Relaxed structures: I4/mmm In(110) on Pm-3m MgPd(100)

8 cells of In(110) on 9 of MgPd(100), with [001] along [010]; the film is strained by +0.8% and −0.2% in the plane and −0.4% along its normal. The learned potential PET-MAD placed the film on the substrate, for up to three pairs of terminations. DFT then relaxed up to 6 Å on each side of the interface, with the rest of the substrate held and the rest of the film rigid, and the same atoms of each slab alone.

The interface (In40Mg36Pd36), relaxed in r2SCAN+rVV10:
112
Lattice="9.4266 0 0 0 9.4266 0 0 0 35.84" pbc="T T F"
Pd 1.57 1.57 6.63
Pd 4.712 1.57 6.63
Pd 7.854 1.57 6.63
Pd 1.57 4.713 6.63
Pd 4.712 4.713 6.63
Pd 7.854 4.713 6.63
Pd 1.57 7.855 6.63
Pd 4.712 7.855 6.63
Pd 7.854 7.855 6.63
Mg 3.141 -0.001 8.024
Mg 6.283 -0.001 8.024
Mg 9.426 -0.001 8.024
Mg 3.141 3.142 8.024
Mg 6.283 3.142 8.024
Mg 9.426 3.142 8.024
Mg 3.141 6.284 8.024
Mg 6.283 6.284 8.024
Mg 9.426 6.284 8.024
Pd 1.572 1.572 9.63
Pd 4.714 1.572 9.63
Pd 7.856 1.572 9.63
Pd 1.572 4.714 9.63
Pd 4.714 4.714 9.63
Pd 7.856 4.714 9.63
Pd 1.572 7.856 9.63
Pd 4.714 7.856 9.63
Pd 7.856 7.856 9.63
Mg 3.141 0 11.162
Mg 6.283 0 11.162
Mg 9.425 0 11.162
Mg 3.141 3.142 11.162
Mg 6.283 3.142 11.162
Mg 9.425 3.142 11.162
Mg 3.141 6.285 11.162
Mg 6.283 6.285 11.162
Mg 9.425 6.285 11.162
Pd 1.568 1.573 12.755
Pd 4.709 1.57 12.757
Pd 7.859 1.571 12.757
Pd 1.57 4.708 12.757
Pd 4.715 4.719 12.755
Pd 7.852 4.716 12.756
Pd 1.571 7.858 12.757
Pd 4.718 7.85 12.755
Pd 7.848 7.852 12.755
Mg 6.284 0.002 14.362
Mg 3.149 3.148 14.365
Mg 6.283 3.142 14.358
Mg 9.418 3.149 14.37
Mg 3.139 6.283 14.361
Mg 6.286 6.28 14.377
Mg 9.425 6.284 14.358
Mg 3.147 9.421 14.362
Mg 9.42 9.419 14.364
Pd 1.567 1.574 15.931
Pd 4.711 1.57 15.958
Pd 7.857 1.572 15.959
Pd 1.569 4.709 15.957
Pd 4.721 4.723 15.968
Pd 7.848 4.719 15.976
Pd 4.723 7.844 15.957
Pd 7.843 7.846 15.965
Pd 1.571 7.856 15.956
Mg 0.007 0.002 17.543
Mg 3.135 0.003 17.535
Mg 6.278 0.004 17.528
Mg 6.278 3.127 17.497
Mg 0.013 6.292 17.497
Mg 3.134 6.289 17.522
Mg 0.005 3.137 17.593
Mg 3.139 3.133 17.55
Mg 6.287 6.279 17.698
In 4.276 1.408 19.968
In 1.691 8.245 19.954
In 8.707 1.391 20.078
In 1.72 3.809 20.089
In 4.188 6.03 20.201
In 6.498 8.339 20.2
In 6.487 3.78 20.267
In 8.736 6.015 20.251
In 1.784 1.31 22.196
In 4.049 8.475 22.303
In 6.452 1.322 22.395
In 4.056 3.647 22.372
In 8.879 3.646 22.412
In 1.77 6.079 22.389
In 8.885 8.467 22.359
In 6.45 6.081 22.483
In 4.114 1.342 24.647
In 8.827 1.342 24.647
In 1.757 3.698 24.647
In 6.47 3.698 24.647
In 4.114 6.055 24.647
In 8.827 6.055 24.647
In 1.757 8.412 24.647
In 6.47 8.412 24.647
In 1.758 1.336 26.974
In 6.471 1.336 26.974
In 4.115 3.693 26.974
In 8.828 3.693 26.974
In 1.758 6.049 26.974
In 6.471 6.049 26.974
In 4.115 8.406 26.974
In 8.828 8.406 26.974
In 4.115 1.34 29.301
In 8.828 1.34 29.301
In 1.758 3.697 29.301
In 6.471 3.697 29.301
In 4.115 6.054 29.301
In 8.828 6.054 29.301
In 1.758 8.41 29.301
In 6.471 8.41 29.301

The strained slab of I4/mmm In(110) alone (In40), relaxed in r2SCAN+rVV10:
40
Lattice="9.4266 0 0 0 9.4266 0 0 0 22.4" pbc="T T F"
In 8.817 1.344 6.526
In 4.114 1.352 6.526
In 1.748 3.702 6.526
In 6.463 3.711 6.533
In 4.099 6.063 6.531
In 8.808 6.055 6.534
In 1.742 8.407 6.527
In 6.457 8.417 6.53
In 1.752 1.335 8.888
In 6.464 1.34 8.898
In 4.105 3.695 8.9
In 8.822 3.689 8.902
In 1.745 6.048 8.899
In 6.457 6.055 8.904
In 4.101 8.412 8.898
In 8.817 8.408 8.9
In 4.12 1.341 11.201
In 8.833 1.341 11.201
In 1.764 3.698 11.201
In 6.477 3.698 11.201
In 4.12 6.054 11.201
In 8.833 6.054 11.201
In 1.764 8.411 11.201
In 6.477 8.411 11.201
In 1.765 1.336 13.528
In 6.478 1.336 13.528
In 4.121 3.692 13.528
In 8.835 3.692 13.528
In 1.765 6.049 13.528
In 6.478 6.049 13.528
In 4.121 8.406 13.528
In 8.835 8.406 13.528
In 4.122 1.34 15.855
In 8.835 1.34 15.855
In 1.765 3.696 15.855
In 6.478 3.696 15.855
In 4.122 6.053 15.855
In 8.835 6.053 15.855
In 1.765 8.41 15.855
In 6.478 8.41 15.855
